Relaxed crystal structures

Ta2AlC (P-3m1), relaxed in r2SCAN:
{"group": "P-3m1", "cell": {"a": 3.045, "c": 7.234}, "sites": [["Ta", "2d", "1/3", "2/3", 0.1756], ["C", "1a", 0, 0, 0], ["Al", "1b", 0, 0, 0.5]]}

LiC3 (P6/mmm), relaxed in r2SCAN:
{"group": "P6/mmm", "cell": {"a": 4.377, "c": 3.57}, "sites": [["Li", "2c", "1/3", "2/3", 0], ["C", "6k", 0.3325, 0, 0.5]]}

KC3 (P-3m1), relaxed in r2SCAN:
{"group": "P-3m1", "cell": {"a": 4.305, "c": 9.304}, "sites": [["K", "2d", "1/3", "2/3", 0.2911], ["C", "6g", 0.3333, 0, 0]]}

NaC3 (P-3m1), relaxed in r2SCAN:
{"group": "P-3m1", "cell": {"a": 4.281, "c": 7.807}, "sites": [["Na", "2d", "1/3", "2/3", 0.3243], ["C", "6g", 0.3333, 0, 0]]}

RbC3 (P-3m1), relaxed in r2SCAN:
{"group": "P-3m1", "cell": {"a": 4.309, "c": 10.056}, "sites": [["Rb", "2d", "1/3", "2/3", 0.2852], ["C", "6g", 0.3333, 0, 0]]}
